Relaxed point defects in HfLuN2 (R-3m)

Each is one defect in a periodic cell, named by the atoms that it adds and removes. Nearby atoms may have rearranged, and its site needn't be the most stable one. Unless it was free, the lattice is the bulk crystal's, which may come from another functional.

One N vacancy (Hf15Lu15N29), relaxed in PBEsol:
59
Lattice="-4.8526 8.405 0 8.0877 -0.9339 -5.3188 -8.0877 -0.9339 -5.3188" pbc="T T T"
N -1.615 -0.931 -9.382
N -3.236 1.87 -9.385
N -4.854 4.665 -9.381
Lu -3.234 -0.004 -7.978
Lu -0.001 0.044 -8.018
Lu -4.852 2.809 -7.973
Lu -1.621 2.8 -7.97
Lu 1.618 2.809 -7.968
Lu -6.505 5.581 -8.018
Lu -3.195 5.582 -8.019
Lu 0.004 5.6 -7.971
N -4.851 0.937 -6.581
N -1.614 0.928 -6.578
N 1.619 0.933 -6.574
N 4.85 0.938 -6.577
N -6.472 3.739 -6.577
N -3.236 3.744 -6.577
N -0.003 3.732 -6.572
N 3.239 3.736 -6.581
N -8.084 6.533 -6.572
N -1.621 6.541 -6.577
N 1.622 6.537 -6.574
Hf -8.086 -0.93 -5.317
Hf -4.856 -0.932 -5.322
Hf -1.671 -0.902 -5.283
Hf 1.668 -0.902 -5.285
Hf 4.856 -0.935 -5.322
Hf -6.471 1.861 -5.326
Hf -3.229 1.871 -5.325
Hf -0.002 1.857 -5.326
Hf 3.232 1.871 -5.32
Hf -4.849 4.606 -5.284
Hf -8.088 4.673 -5.314
Hf -1.62 4.674 -5.32
Hf 1.623 4.67 -5.324
Hf 4.846 4.667 -5.323
N -6.473 -0.004 -4.062
N -3.23 -0.004 -4.059
N 0 0.004 -4.064
N 3.229 -0.003 -4.058
N -8.088 2.799 -4.06
N -4.855 2.808 -4.059
N -1.617 2.798 -4.063
N 1.619 2.801 -4.065
N -9.709 5.604 -4.057
N -6.469 5.603 -4.067
N -3.237 5.601 -4.063
N 0.003 5.605 -4.056
Lu -4.852 0.932 -2.666
Lu -1.614 0.934 -2.656
Lu 1.614 0.936 -2.657
Lu -3.231 3.739 -2.655
Lu 0 3.731 -2.659
Lu -4.854 6.536 -2.672
Lu -1.623 6.536 -2.654
N -0.005 1.869 -1.255
N -1.614 4.665 -1.254
N -3.239 7.473 -1.258
Hf -1.621 2.795 -0.003
